Relaxed structures from a DFT study of AlCl3 adsorbed on AlN(0001), with three F for every four top Al atoms

They can include metastable forms and reference structures, such as a clean host or a free molecule. Learned potentials proposed many of the starting structures, and made any amorphous part.

A slab (Al48F9H9N48), relaxed in r2SCAN+rVV10 with the first 57 atoms held:
114
Lattice="10.7517 0 0 -5.3759 9.3113 0 0 0 28" pbc="T T F"
H 1.787 0.009 5
H -0.885 1.552 5
H 1.787 3.095 5
H 7.163 3.113 5
H 4.49 4.655 5
H 1.787 6.216 5
H 7.163 6.198 5
H -0.885 7.759 5
H 1.787 9.302 5
N 7.169 0.002 6.022
N 4.48 1.552 6.022
N 9.854 1.552 6.023
N 1.793 3.105 6.023
N 7.169 3.102 6.022
N -0.896 4.656 6.022
N 4.478 4.656 6.023
N -3.583 6.209 6.022
N 1.793 6.206 6.023
N -0.898 7.759 6.023
N 4.48 7.759 6.022
N -3.583 9.309 6.023
Al 3.621 0.064 6.586
Al 0.896 1.552 6.617
Al 6.199 1.552 6.586
Al 3.621 3.04 6.586
Al -1.755 3.167 6.586
Al 0.823 4.655 6.586
Al 6.272 4.656 6.617
Al -1.755 6.144 6.586
Al 3.621 6.271 6.586
Al 0.896 7.759 6.617
Al 6.199 7.759 6.586
Al 3.621 9.248 6.586
N 3.584 0 8.481
N 8.96 0 8.481
N 0.896 1.552 8.481
N 6.272 1.552 8.481
N -1.792 3.104 8.481
N 3.584 3.104 8.481
N 0.896 4.656 8.481
N 6.272 4.656 8.481
N -1.792 6.207 8.481
N 3.584 6.207 8.481
N -4.48 7.759 8.481
N 0.896 7.759 8.481
Al 1.792 0 9.069
Al 7.168 0 9.069
Al -0.896 1.552 9.069
Al 4.48 1.552 9.069
Al 1.792 3.104 9.069
Al 7.168 3.104 9.069
Al -0.896 4.656 9.069
Al 4.48 4.656 9.069
Al -3.584 6.207 9.069
Al 1.792 6.207 9.069
Al -0.896 7.759 9.069
Al 4.48 7.759 9.069
N 4.51 1.563 10.923
N 1.785 3.069 10.922
N -0.921 4.635 10.923
N 4.458 4.676 10.923
N -3.591 6.237 10.923
N -0.862 7.747 10.922
N 1.792 0.002 10.96
N -0.892 1.555 11.003
N 7.166 3.108 10.96
N 1.79 6.208 10.96
N 4.482 7.756 11.005
N 1.787 9.309 11.003
Al 3.617 0 11.476
Al 3.584 3.104 11.486
Al 0.879 4.627 11.476
Al 6.255 4.684 11.485
Al -1.792 6.207 11.486
Al 8.96 0 11.638
Al 0.909 1.54 11.633
Al 6.275 1.569 11.626
Al 8.944 3.109 11.626
Al 3.568 6.202 11.627
Al 0.9 7.742 11.633
Al -4.467 7.771 11.627
N 3.708 0 13.292
N 3.583 3.104 13.324
N 0.834 4.548 13.292
N 6.21 4.763 13.298
N -1.792 6.208 13.324
N 8.96 0 13.544
N 0.962 1.532 13.571
N 6.257 1.619 13.567
N 8.909 3.151 13.567
N 3.534 6.16 13.567
N 0.881 7.692 13.571
N -4.413 7.78 13.567
Al 4.398 1.582 14.002
Al 1.859 3.161 14.003
Al 4.494 4.569 14.005
Al -0.881 4.742 14.002
Al -3.516 6.152 14.005
Al -0.978 7.73 14.003
Al 2.03 -0.001 14.123
Al 7.144 0.001 14.143
Al -0.884 1.573 14.143
Al 7.051 3.308 14.122
Al 1.675 6.002 14.122
Al 4.492 7.738 14.14
F 3.129 1.356 15.315
F 5.321 3.58 15.317
F 2.301 4.375 15.314
F 7.679 4.939 15.316
F -0.053 5.728 15.315
F -2.252 7.955 15.314
F 6.947 0.004 15.802
F -0.789 1.745 15.802
F 4.592 7.566 15.799

A slab (Al49Cl3F9H9N48), relaxed in r2SCAN+rVV10 with the first 57 atoms held:
118
Lattice="10.7517 0 0 -5.3759 9.3113 0 0 0 32" pbc="T T F"
H 1.787 0.009 5
H -0.885 1.552 5
H 1.787 3.095 5
H 7.163 3.113 5
H 4.49 4.655 5
H 1.787 6.216 5
H 7.163 6.198 5
H -0.885 7.759 5
H 1.787 9.302 5
N 7.169 0.002 6.022
N 4.48 1.552 6.022
N 9.854 1.552 6.023
N 1.793 3.105 6.023
N 7.169 3.102 6.022
N -0.896 4.656 6.022
N 4.478 4.656 6.023
N -3.583 6.209 6.022
N 1.793 6.206 6.023
N -0.898 7.759 6.023
N 4.48 7.759 6.022
N -3.583 9.309 6.023
Al 3.621 0.064 6.586
Al 0.896 1.552 6.617
Al 6.199 1.552 6.586
Al 3.621 3.04 6.586
Al -1.755 3.167 6.586
Al 0.823 4.655 6.586
Al 6.272 4.656 6.617
Al -1.755 6.144 6.586
Al 3.621 6.271 6.586
Al 0.896 7.759 6.617
Al 6.199 7.759 6.586
Al 3.621 9.248 6.586
N 3.584 0 8.481
N 8.96 0 8.481
N 0.896 1.552 8.481
N 6.272 1.552 8.481
N -1.792 3.104 8.481
N 3.584 3.104 8.481
N 0.896 4.656 8.481
N 6.272 4.656 8.481
N -1.792 6.207 8.481
N 3.584 6.207 8.481
N -4.48 7.759 8.481
N 0.896 7.759 8.481
Al 1.792 0 9.069
Al 7.168 0 9.069
Al -0.896 1.552 9.069
Al 4.48 1.552 9.069
Al 1.792 3.104 9.069
Al 7.168 3.104 9.069
Al -0.896 4.656 9.069
Al 4.48 4.656 9.069
Al -3.584 6.207 9.069
Al 1.792 6.207 9.069
Al -0.896 7.759 9.069
Al 4.48 7.759 9.069
N 1.785 0.007 10.937
N 4.479 1.557 10.935
N 1.788 3.105 10.95
N 4.487 4.66 10.948
N -0.877 7.732 10.921
N 7.16 0.009 10.96
N 9.853 1.549 10.95
N 7.156 3.103 10.964
N -0.897 4.644 10.959
N -3.591 6.218 10.96
N 1.801 6.208 10.953
N 4.49 7.765 10.967
Al 3.588 3.109 11.545
Al -1.78 9.289 11.472
Al 8.954 0 11.588
Al 0.888 1.553 11.557
Al 6.252 1.554 11.603
Al 8.946 3.089 11.573
Al 0.899 4.66 11.554
Al 6.272 4.664 11.595
Al -1.798 6.203 11.557
Al 3.599 6.212 11.575
Al -4.471 7.778 11.608
Al 0.904 7.761 11.566
N -1.751 9.235 13.293
N 0.897 1.568 13.44
N 3.573 3.103 13.422
N -1.786 6.185 13.433
N 0.911 7.746 13.441
N 8.943 0.011 13.465
N 6.183 1.555 13.514
N 8.944 3.086 13.462
N 0.9 4.66 13.461
N 6.267 4.681 13.467
N 3.598 6.212 13.46
N -4.434 7.836 13.523
Al 1.913 0.091 14.01
Al 4.342 1.493 13.994
Al 1.809 3.095 14.005
Al -0.923 4.642 13.962
Al 1.816 6.227 14.005
Al -0.888 7.739 14.013
Al 7.145 0.008 14.105
Al 9.849 1.537 14.09
Al 7.128 3.112 14.116
Al 4.489 4.652 14.086
Al -3.575 6.225 14.116
Al 4.493 7.784 14.109
F 2.922 1.164 15.253
F 4.306 4.441 15.723
F -0.737 4.627 15.749
F -1.014 7.91 15.66
F 7.194 3.115 15.764
F 1.649 3.363 15.773
F -3.469 6.228 15.762
F 4.452 7.676 15.757
F 1.71 9.277 15.755
Cl -0.658 1.529 16.212
Cl 1.713 6.276 16.299
Al 0.663 4.399 16.782
Cl 0.436 4.011 18.77

A slab (Al48F9H9N48), relaxed in r2SCAN+rVV10 with the first 57 atoms held:
114
Lattice="10.7517 0 0 -5.3759 9.3113 0 0 0 28" pbc="T T F"
H 1.787 0.009 5
H -0.885 1.552 5
H 1.787 3.095 5
H 7.163 3.113 5
H 4.49 4.655 5
H 1.787 6.216 5
H 7.163 6.198 5
H -0.885 7.759 5
H 1.787 9.302 5
N 7.169 0.002 6.022
N 4.48 1.552 6.022
N 9.854 1.552 6.023
N 1.793 3.105 6.023
N 7.169 3.102 6.022
N -0.896 4.656 6.022
N 4.478 4.656 6.023
N -3.583 6.209 6.022
N 1.793 6.206 6.023
N -0.898 7.759 6.023
N 4.48 7.759 6.022
N -3.583 9.309 6.023
Al 3.621 0.064 6.586
Al 0.896 1.552 6.617
Al 6.199 1.552 6.586
Al 3.621 3.04 6.586
Al -1.755 3.167 6.586
Al 0.823 4.655 6.586
Al 6.272 4.656 6.617
Al -1.755 6.144 6.586
Al 3.621 6.271 6.586
Al 0.896 7.759 6.617
Al 6.199 7.759 6.586
Al 3.621 9.248 6.586
N 3.584 0 8.481
N 8.96 0 8.481
N 0.896 1.552 8.481
N 6.272 1.552 8.481
N -1.792 3.104 8.481
N 3.584 3.104 8.481
N 0.896 4.656 8.481
N 6.272 4.656 8.481
N -1.792 6.207 8.481
N 3.584 6.207 8.481
N -4.48 7.759 8.481
N 0.896 7.759 8.481
Al 1.792 0 9.069
Al 7.168 0 9.069
Al -0.896 1.552 9.069
Al 4.48 1.552 9.069
Al 1.792 3.104 9.069
Al 7.168 3.104 9.069
Al -0.896 4.656 9.069
Al 4.48 4.656 9.069
Al -3.584 6.207 9.069
Al 1.792 6.207 9.069
Al -0.896 7.759 9.069
Al 4.48 7.759 9.069
N 1.81 0.021 10.919
N 1.802 3.12 10.937
N 4.471 4.665 10.943
N 7.165 6.17 10.934
N 4.498 7.782 10.908
N 4.482 1.555 10.975
N 9.849 1.555 10.959
N 7.158 3.09 10.962
N -0.901 4.659 10.964
N 1.787 6.214 10.955
N -0.905 7.756 10.989
N 1.784 9.284 10.973
Al 0.916 1.571 11.505
Al 3.6 6.249 11.519
Al -4.453 7.761 11.458
Al 3.579 0.011 11.611
Al 6.273 1.529 11.611
Al 3.588 3.117 11.595
Al 8.947 3.115 11.569
Al 6.244 4.631 11.573
Al 0.896 4.657 11.576
Al -1.813 6.199 11.603
Al 0.884 7.737 11.633
Al 3.583 9.289 11.559
N -4.38 7.767 13.272
N 0.908 1.591 13.358
N 3.644 6.367 13.359
N 3.529 0.028 13.519
N 6.29 1.492 13.501
N 8.957 3.087 13.476
N 3.587 3.154 13.483
N 6.192 4.604 13.46
N 0.897 4.656 13.456
N -1.883 6.171 13.507
N 3.63 9.289 13.457
N 0.876 7.682 13.557
Al -0.86 1.539 13.821
Al 1.69 0.022 13.985
Al 1.901 6.129 14.027
Al 7.026 6.186 13.961
Al 4.477 1.577 14.123
Al 1.797 3.114 14.109
Al 7.139 3.078 14.102
Al -0.899 4.657 14.111
Al 4.367 4.781 14.078
Al -0.968 7.741 14.14
Al 4.69 7.802 14.08
Al 1.824 9.245 14.121
F 5.555 6.422 15.234
F 2.892 5.144 15.309
F -5.042 9.104 15.251
F 1.592 2.673 15.7
F 7.188 3.279 15.745
F 2.156 8.978 15.736
F 4.504 1.681 15.771
F -0.78 4.675 15.758
F -1.217 7.749 15.779
